Relaxed structures: I4/mcm Ta2Si(101) on P4/mbm KAlF4(001)

4 cells of Ta2Si(101) on 4 of KAlF4(001), with [1-1-1] along [100]; the film is strained by +2.4% and −0.9% in the plane and −0.3% along its normal. The learned potential PET-MAD placed the film on the substrate, for up to three pairs of terminations. DFT then relaxed up to 6 Å on each side of the interface, with the rest of the substrate held and the rest of the film rigid, and the same atoms of each slab alone.

The interface (24 Al, 96 F, 24 K, 24 Si and 48 Ta atoms), relaxed in r2SCAN+rVV10:
216
Lattice="4.9816 0 0 0 19.9263 0 0 0 44.8" pbc="T T F"
K 4.971 2.484 7.263
K 4.971 7.466 7.263
K 4.971 12.448 7.263
K 4.971 17.429 7.263
F 2.482 2.501 7.917
F 4.96 4.974 7.917
F 2.482 7.482 7.917
F 4.96 9.956 7.917
F 2.482 12.464 7.917
F 4.96 14.937 7.917
F 2.482 17.445 7.917
F 4.96 19.919 7.917
Al 4.971 0 9.689
F 1.517 0.964 9.686
F 4.023 1.542 9.687
Al 2.48 2.492 9.689
F 0.935 3.437 9.69
F 3.441 4.021 9.709
Al 4.971 4.981 9.689
F 1.517 5.945 9.686
F 4.023 6.524 9.687
Al 2.48 7.474 9.689
F 0.935 8.418 9.69
F 3.441 9.003 9.709
Al 4.971 9.963 9.689
F 1.517 10.927 9.686
F 4.023 11.505 9.687
Al 2.48 12.456 9.689
F 0.935 13.4 9.69
F 3.441 13.985 9.709
Al 4.971 14.944 9.689
F 1.517 15.909 9.686
F 4.023 16.487 9.687
Al 2.48 17.437 9.689
F 0.935 18.381 9.69
F 3.441 18.966 9.709
F 4.978 0.007 11.46
F 2.476 2.484 11.461
F 4.978 4.989 11.46
F 2.476 7.465 11.461
F 4.978 9.97 11.46
F 2.476 12.447 11.461
F 4.978 14.952 11.46
F 2.476 17.428 11.461
K 2.491 0 12.771
K 0 2.491 12.771
K 2.491 4.982 12.771
K 0 7.472 12.771
K 2.491 9.963 12.771
K 0 12.454 12.771
K 2.491 14.945 12.771
K 0 17.436 12.771
F 0 0 14.065
F 2.491 2.491 14.065
F 0 4.982 14.065
F 2.491 7.472 14.065
F 0 9.963 14.065
F 2.491 12.454 14.065
F 0 14.945 14.065
F 2.491 17.436 14.065
Al 0 0 15.833
F 1.546 0.945 15.833
F 4.037 1.546 15.833
Al 2.491 2.491 15.833
F 0.945 3.436 15.833
F 3.436 4.037 15.833
Al 0 4.982 15.833
F 1.546 5.926 15.833
F 4.037 6.527 15.833
Al 2.491 7.472 15.833
F 0.945 8.417 15.833
F 3.436 9.018 15.833
Al 0 9.963 15.833
F 1.546 10.908 15.833
F 4.037 11.509 15.833
Al 2.491 12.454 15.833
F 0.945 13.399 15.833
F 3.436 14 15.833
Al 0 14.945 15.833
F 1.546 15.89 15.833
F 4.037 16.491 15.833
Al 2.491 17.436 15.833
F 0.945 18.38 15.833
F 3.436 18.981 15.833
F 0 0 17.601
F 2.491 2.491 17.601
F 0 4.982 17.601
F 2.491 7.472 17.601
F 0 9.963 17.601
F 2.491 12.454 17.601
F 0 14.945 17.601
F 2.491 17.436 17.601
K 2.491 0 18.895
K 0 2.491 18.895
K 2.491 4.982 18.895
K 0 7.472 18.895
K 2.491 9.963 18.895
K 0 12.454 18.895
K 2.491 14.945 18.895
K 0 17.436 18.895
F 4.816 0.002 20.104
F 2.651 2.555 20.118
F 2.665 17.331 20.108
F 2.473 7.453 20.244
F 2.43 12.428 20.177
F 4.84 5.408 20.393
F 4.759 14.478 20.395
F 0.387 9.787 20.473
F 1.524 0.933 21.65
F 0.962 3.522 21.63
F 0.96 18.315 21.618
F 1.531 15.763 21.653
F 4.062 11.415 21.826
Al 2.475 2.456 21.887
Al 2.564 12.405 21.88
Al 2.482 17.353 21.876
F 3.449 18.883 21.946
Al 0.003 19.869 21.873
F 4.004 1.487 21.973
F 3.414 4.045 21.974
Al 2.531 7.436 21.954
F 3.584 8.888 22.031
F 3.986 16.293 21.963
Al 4.958 4.943 22.111
Al 0.05 14.856 22.118
F 1.496 6.038 22.209
Al 0.104 9.931 22.217
F 1.093 13.3 22.208
F 1.688 10.952 22.373
F 3.897 6.508 22.494
F 1.203 8.46 22.499
F 3.508 13.735 22.469
F 2.27 2.428 23.594
F 2.312 17.321 23.584
F 0.182 19.802 23.584
F 0.094 4.694 23.799
F 0.235 15.027 23.808
F 4.815 10.097 23.888
K 2.638 19.829 24.522
K 2.56 4.738 24.745
K 2.726 15.074 24.801
K 2.333 10.013 25.016
F 2.172 7.427 25.411
F 3.209 12.519 25.441
Ta 2.17 7.324 27.423
Ta 3.39 12.4 27.434
Si 3.387 1.555 27.562
Ta 0.959 2.342 27.637
Si 4.599 6.502 27.63
Si 0.817 11.522 27.649
Si 2.132 16.522 27.607
Ta 4.696 17.339 27.639
Ta 4.554 9.178 28.134
Ta 3.335 4.204 28.188
Ta 0.806 14.206 28.151
Ta 2.089 19.183 28.18
Ta 0.919 4.884 29.312
Ta 2.144 9.855 29.279
Ta 3.379 14.835 29.31
Ta 4.641 19.828 29.32
Si 4.573 2.568 29.723
Si 0.855 7.54 29.665
Si 2.075 12.517 29.667
Si 3.306 17.508 29.716
Ta 2.097 1.873 30.015
Ta 3.361 6.855 30.029
Ta 4.58 11.823 30.038
Ta 0.828 16.806 30.019
Ta 3.362 4.295 31.289
Ta 4.602 9.26 31.276
Ta 0.861 14.23 31.276
Ta 2.108 19.227 31.284
Si 0.865 3.555 31.62
Si 2.106 8.536 31.607
Si 3.344 13.512 31.615
Si 4.592 18.497 31.621
Ta 0.852 6.215 31.942
Ta 2.097 11.188 31.94
Ta 4.587 1.228 31.959
Ta 3.339 16.167 31.957
Ta 2.147 1.881 33.215
Ta 3.392 6.862 33.215
Ta 4.638 11.844 33.215
Ta 0.901 16.826 33.215
Si 2.096 4.545 33.574
Si 3.341 9.526 33.574
Si 4.587 14.508 33.574
Si 0.851 19.489 33.574
Ta 4.58 3.812 33.93
Ta 0.844 8.794 33.93
Ta 2.089 13.775 33.93
Ta 3.335 18.757 33.93
Ta 4.59 1.259 35.162
Ta 0.854 6.241 35.162
Ta 2.099 11.222 35.162
Ta 3.345 16.204 35.162
Si 2.118 0.563 35.469
Si 3.363 5.545 35.469
Si 4.608 10.526 35.469
Si 0.872 15.508 35.469
Ta 2.025 3.221 35.854
Ta 3.27 8.202 35.854
Ta 4.516 13.184 35.854
Ta 0.78 18.166 35.854
Ta 4.571 3.841 36.995
Ta 0.835 8.823 36.995
Ta 2.081 13.805 36.995
Ta 3.326 18.786 36.995
Ta 0.687 0.722 37.552
Si 3.242 1.544 37.609
Ta 1.932 5.703 37.552
Si 4.487 6.525 37.609
Ta 3.177 10.685 37.552
Si 0.751 11.507 37.609
Ta 4.423 15.666 37.552
Si 1.996 16.488 37.609

The strained slab of I4/mcm Ta2Si(101) alone (24 Si and 48 Ta atoms), relaxed in r2SCAN+rVV10:
72
Lattice="4.9816 0 0 0 19.9263 0 0 0 23.04" pbc="T T F"
Si 3.379 1.547 6.492
Ta 0.954 2.358 6.54
Si 4.625 6.528 6.492
Ta 2.199 7.34 6.54
Si 0.888 11.51 6.492
Ta 3.445 12.321 6.54
Si 2.134 16.491 6.492
Ta 4.69 17.303 6.54
Ta 3.323 4.213 7.06
Ta 4.568 9.194 7.06
Ta 0.832 14.176 7.06
Ta 2.078 19.157 7.06
Ta 0.9 4.877 8.225
Ta 2.145 9.859 8.225
Ta 3.391 14.84 8.225
Ta 4.636 19.822 8.225
Si 4.545 2.563 8.622
Si 0.808 7.545 8.622
Si 2.054 12.526 8.622
Si 3.299 17.508 8.622
Ta 2.07 1.866 8.929
Ta 3.316 6.847 8.929
Ta 4.561 11.829 8.929
Ta 0.825 16.811 8.929
Ta 3.338 4.277 10.199
Ta 4.583 9.258 10.199
Ta 0.847 14.24 10.199
Ta 2.092 19.221 10.199
Si 0.841 3.55 10.534
Si 2.087 8.532 10.534
Si 3.332 13.513 10.534
Si 4.577 18.495 10.534
Ta 4.568 1.225 10.872
Ta 0.832 6.207 10.872
Ta 2.078 11.188 10.872
Ta 3.323 16.17 10.872
Ta 2.129 1.875 12.133
Ta 3.374 6.857 12.133
Ta 4.62 11.839 12.133
Ta 0.883 16.82 12.133
Si 2.078 4.539 12.492
Si 3.323 9.521 12.492
Si 4.569 14.502 12.492
Si 0.832 19.484 12.492
Ta 4.562 3.807 12.848
Ta 0.826 8.788 12.848
Ta 2.071 13.77 12.848
Ta 3.317 18.751 12.848
Ta 4.572 1.254 14.08
Ta 0.836 6.235 14.08
Ta 2.081 11.217 14.08
Ta 3.327 16.198 14.08
Si 2.099 0.558 14.387
Si 3.345 5.539 14.387
Si 4.59 10.521 14.387
Si 0.854 15.502 14.387
Ta 2.007 3.216 14.772
Ta 3.252 8.197 14.772
Ta 4.497 13.179 14.772
Ta 0.761 18.16 14.772
Ta 4.553 3.836 15.914
Ta 0.817 8.818 15.914
Ta 2.062 13.799 15.914
Ta 3.308 18.781 15.914
Ta 0.668 0.717 16.47
Si 3.223 1.538 16.527
Ta 1.914 5.698 16.47
Si 4.469 6.52 16.527
Ta 3.159 10.68 16.47
Si 0.733 11.502 16.527
Ta 4.405 15.661 16.47
Si 1.978 16.483 16.527
